Relaxed surfaces of GdMnNiCu3 (Amm2)

Miller indices refer to the conventional cell with roughly a = 4.0 Å, b = 5.1 Å, c = 8.8 Å. A slab's termination, or an adsorbate's site, needn't be the most stable one. Unless it was free, the lattice is the bulk crystal's, which may come from another functional.

A (011) slab (9 Cu, 3 Gd, 3 Mn and 3 Ni atoms, net moment 10.3 μB), relaxed in r2SCAN with the first 6 atoms held:
18
Lattice="4.0448 0 0 0 5.0572 0 0 0 27.0914" pbc="T T F"
Gd 0 0.006 12.077
Cu 2.022 2.549 12.075
Ni 0 2.522 13.548
Mn 2.022 1.301 14.254
Cu 2.022 3.813 14.258
Cu 0 5.042 15.016
Cu 2.022 0.055 7.728
Gd 0 2.503 7.786
Ni 0 5.032 9.144
Mn 2.022 3.808 9.82
Cu 2.022 1.286 9.859
Cu 0 2.511 10.635
Gd 0 2.577 16.473
Cu 2.022 5.027 16.458
Ni 0 0.065 17.946
Cu 2.022 1.368 18.457
Mn 2.022 3.911 18.796
Cu 0 2.376 19.216

A (011) slab (9 Cu, 3 Gd, 3 Mn and 3 Ni atoms, net moment 10.2 μB), relaxed in r2SCAN with the first 6 atoms held:
18
Lattice="4.0448 0 0 0 5.0572 0 0 0 27.0646" pbc="T T F"
Ni 0 5.042 12.075
Cu 2.022 1.275 12.786
Mn 2.022 3.821 12.782
Cu 0 2.504 13.544
Gd 0 0.006 14.99
Cu 2.022 2.549 14.987
Ni 0 2.569 8.047
Mn 2.022 1.196 8.198
Cu 2.022 3.708 8.56
Cu 0 5.001 9.031
Cu 2.022 0.033 10.584
Gd 0 2.484 10.606
Ni 0 2.533 16.508
Mn 2.022 1.323 17.211
Cu 2.022 3.816 17.168
Cu 0 5.051 17.901
Cu 2.022 0.008 19.318
Gd 0 2.571 19.268

A (001) slab (9 Cu, 3 Gd, 3 Mn and 3 Ni atoms, net moment 9.8 μB), relaxed in r2SCAN with the first 6 atoms held:
18
Lattice="4.0448 0 0 0 5.0664 0 0 0 27.0202" pbc="T T F"
Cu 0 2.533 12.067
Cu 2.022 1.261 12.751
Cu 2.022 3.805 12.751
Ni 0 0 13.511
Mn 2.022 0 14.922
Gd 0 2.533 14.953
Cu 0 0 7.836
Cu 2.022 1.234 8.423
Cu 2.022 3.832 8.423
Ni 0 2.533 9.065
Mn 2.022 2.533 10.539
Gd 0 0 10.56
Cu 0 0 16.43
Cu 2.022 1.276 17.154
Cu 2.022 3.791 17.154
Ni 0 2.533 17.951
Gd 0 0 19.221
Mn 2.022 2.533 19.389

A (100) slab (9 Cu, 3 Gd, 3 Mn and 3 Ni atoms, net moment 10 μB), relaxed in r2SCAN with the first 6 atoms held:
18
Lattice="5.0572 0 0 2.5193 4.3849 0 0 0 25.4919" pbc="T T F"
Gd 0.013 0.007 11.735
Ni 2.553 1.478 11.735
Cu 5.091 2.947 11.735
Cu 2.527 0.005 13.757
Cu 1.263 2.188 13.757
Mn 3.774 2.184 13.757
Cu 5.038 2.916 7.686
Gd 0.009 0.005 7.76
Ni 2.614 1.513 7.781
Cu 2.516 0 9.701
Cu 1.253 2.182 9.701
Mn 3.772 2.183 9.727
Gd 0.009 0.005 15.792
Ni 2.603 1.507 15.791
Cu 5.051 2.923 15.772
Cu 2.533 0.002 17.698
Cu 1.264 2.195 17.698
Mn 3.786 2.191 17.918

A (010) slab (15 Cu, 5 Gd, 5 Mn and 5 Ni atoms, net moment 17.2 μB), relaxed in r2SCAN with the first 12 atoms held:
30
Lattice="4.0448 0 0 0 8.7539 0 0 0 26.7846" pbc="T T F"
Cu 2.022 2.188 11.485
Cu 2.022 6.565 11.495
Cu 0 2.872 12.756
Mn 2.022 4.393 12.756
Ni 0 5.804 12.756
Gd 0 8.739 12.756
Cu 2.022 2.188 14.028
Cu 2.022 6.565 14.018
Mn 2.022 0.016 15.29
Ni 0 1.427 15.29
Gd 0 4.362 15.29
Cu 0 7.248 15.29
Mn 2.022 4.442 7.52
Cu 0 2.971 7.804
Gd 0 8.739 7.847
Ni 0 5.739 8.022
Cu 2.022 2.161 8.866
Cu 2.022 6.622 8.916
Mn 2.022 0.03 10.221
Ni 0 1.403 10.177
Gd 0 4.339 10.243
Cu 0 7.239 10.236
Cu 2.022 2.241 16.53
Cu 2.022 6.526 16.52
Ni 0 5.851 17.755
Gd 0 8.745 17.795
Cu 0 2.919 17.854
Mn 2.022 4.419 18.03
Cu 2.022 1.952 18.915
Cu 2.022 6.793 18.9
